Relaxed crystal structures

CsZn4As3 (P4/mmm), relaxed in r2SCAN+rVV10:
{"group": "P4/mmm", "cell": {"a": 4.146, "c": 10.579}, "sites": [["Cs", "1a", 0, 0, 0], ["Zn", "4i", 0, 0.5, 0.346], ["As", "1b", 0, 0, 0.5], ["As", "2h", 0.5, 0.5, 0.2171]]}

CsIrTe2 (R-3m), relaxed in r2SCAN+rVV10:
{"group": "R-3m", "cell": {"a": 4.14, "c": 24.527}, "sites": [["Cs", "3a", 0, 0, 0], ["Ir", "3b", 0, 0, 0.5], ["Te", "6c", 0, 0, 0.2181]]}

CsRhTe2 (R-3m), relaxed in r2SCAN+rVV10:
{"group": "R-3m", "cell": {"a": 4.137, "c": 24.603}, "sites": [["Cs", "3a", 0, 0, 0], ["Rh", "3b", 0, 0, 0.5], ["Te", "6c", 0, 0, 0.2182]]}

CsBe4As3 (P4/mmm), relaxed in r2SCAN+rVV10:
{"group": "P4/mmm", "cell": {"a": 3.793, "c": 10.315}, "sites": [["Cs", "1a", 0, 0, 0], ["Be", "4i", 0, 0.5, 0.3582], ["As", "1b", 0, 0, 0.5], ["As", "2h", 0.5, 0.5, 0.2406]]}

CsBe4As3 (R-3m), relaxed in r2SCAN+rVV10:
{"group": "R-3m", "cell": {"a": 3.811, "c": 35.229}, "sites": [["Cs", "3b", 0, 0, 0.5], ["Be", "6c", 0, 0, 0.0733], ["Be", "6c", 0, 0, 0.3064], ["As", "3a", 0, 0, 0], ["As", "6c", 0, 0, 0.245]]}

CsSc3Te5 (C2/m), relaxed in r2SCAN+rVV10:
{"group": "C2/m", "cell": {"a": 22.935, "b": 4.185, "c": 14.546, "beta": 122.28}, "sites": [["Cs", "4i", 0.7537, 0, 0.1607], ["Sc", "2a", 0, 0, 0], ["Sc", "2c", 0, 0, 0.5], ["Sc", "4i", 0.4809, 0, 0.2279], ["Sc", "4i", 0.6699, 0, 0.3916], ["Te", "4i", 0.5791, 0, 0.1544], ["Te", "4i", 0.0998, 0, 0.926], ["Te", "4i", 0.586, 0, 0.6527], ["Te", "4i", 0.0765, 0, 0.3906], ["Te", "4i", 0.2503, 0, 0.3771]]}

CsSc3Te5 (P21/m), relaxed in r2SCAN+rVV10:
{"group": "P2_1/m", "cell": {"a": 14.472, "b": 4.189, "c": 10.132, "beta": 105.59}, "sites": [["Cs", "2e", 0.3474, 0.25, 0.5159], ["Sc", "2e", 0.1432, 0.25, 0.0303], ["Sc", "2e", 0.6169, 0.25, -0.0151], ["Sc", "2e", 0.0696, 0.25, 0.6615], ["Te", "2e", 0.2639, 0.25, 0.8461], ["Te", "2e", 0.9803, 0.25, 0.1554], ["Te", "2e", 0.4977, 0.25, 0.1799], ["Te", "2e", 0.7491, 0.25, 0.8076], ["Te", "2e", 0.8759, 0.25, 0.4961]]}

CsSc3Te5 (C2/m), relaxed in r2SCAN+rVV10:
{"group": "C2/m", "cell": {"a": 21.166, "b": 4.188, "c": 14.491, "beta": 112.16}, "sites": [["Cs", "4i", 0.7534, 0, 0.3435], ["Sc", "2a", 0, 0, 0], ["Sc", "2c", 0, 0, 0.5], ["Sc", "4i", 0.4869, 0, 0.7399], ["Sc", "4i", 0.1684, 0, 0.9164], ["Te", "4i", 0.5816, 0, 0.9574], ["Te", "4i", 0.0895, 0, 0.2094], ["Te", "4i", 0.5908, 0, 0.4723], ["Te", "4i", 0.0766, 0, 0.7117], ["Te", "4i", 0.2536, 0, 0.124]]}

CsSc3Te5 (C2/m), relaxed in r2SCAN:
{"group": "C2/m", "cell": {"a": 21.012, "b": 4.21, "c": 14.565, "beta": 109.71}, "sites": [["Cs", "4i", 0.2432, 0, 0.6576], ["Sc", "2a", 0, 0, 0], ["Sc", "2c", 0, 0, 0.5], ["Sc", "4i", 0.4902, 0, 0.7343], ["Sc", "4i", 0.6679, 0, -0.0009], ["Te", "4i", 0.0799, 0, 0.869], ["Te", "4i", 0.5806, 0, 0.6265], ["Te", "4i", 0.0937, 0, 0.3822], ["Te", "4i", 0.5836, 0, 0.123], ["Te", "4i", 0.7527, 0, 0.8813]]}

CsSc3Te5 (C2/m), relaxed in r2SCAN+rVV10:
{"group": "C2/m", "cell": {"a": 20.833, "b": 4.179, "c": 14.444, "beta": 110.02}, "sites": [["Cs", "4i", 0.2435, 0, 0.6547], ["Sc", "2a", 0, 0, 0], ["Sc", "2c", 0, 0, 0.5], ["Sc", "4i", 0.4896, 0, 0.7338], ["Sc", "4i", 0.6683, 0, -0.0005], ["Te", "4i", 0.0799, 0, 0.8682], ["Te", "4i", 0.5817, 0, 0.6277], ["Te", "4i", 0.0958, 0, 0.3843], ["Te", "4i", 0.5847, 0, 0.1245], ["Te", "4i", 0.7516, 0, 0.8788]]}

CsSc3Te5 (Pnma), relaxed in r2SCAN+rVV10:
{"group": "Pnma", "cell": {"a": 22.979, "b": 4.181, "c": 12.352}, "sites": [["Cs", "4c", 0.0809, 0.25, 0.1239], ["Sc", "4c", 0.1802, 0.25, 0.7862], ["Sc", "4c", 0.1932, 0.25, 0.4389], ["Sc", "4c", 0.442, 0.25, 0.1059], ["Te", "4c", 0.0529, 0.25, 0.7723], ["Te", "4c", 0.0663, 0.25, 0.4383], ["Te", "4c", 0.3065, 0.25, 0.7806], ["Te", "4c", 0.3139, 0.25, 0.1126], ["Te", "4c", 0.3185, 0.25, 0.4459]]}

CsSc3Te5 (P21/m), relaxed in r2SCAN+rVV10:
{"group": "P2_1/m", "cell": {"a": 14.547, "b": 4.174, "c": 10.918, "beta": 116.97}, "sites": [["Cs", "2e", 0.6508, 0.25, 0.4857], ["Sc", "2e", 0.1365, 0.25, 0.026], ["Sc", "2e", 0.6124, 0.25, -0.018], ["Sc", "2e", 0.0131, 0.25, 0.6578], ["Te", "2e", 0.9078, 0.25, 0.8286], ["Te", "2e", 0.8434, 0.25, 0.1546], ["Te", "2e", 0.3567, 0.25, 0.1924], ["Te", "2e", 0.3933, 0.25, 0.8351], ["Te", "2e", 0.1237, 0.25, 0.501]]}
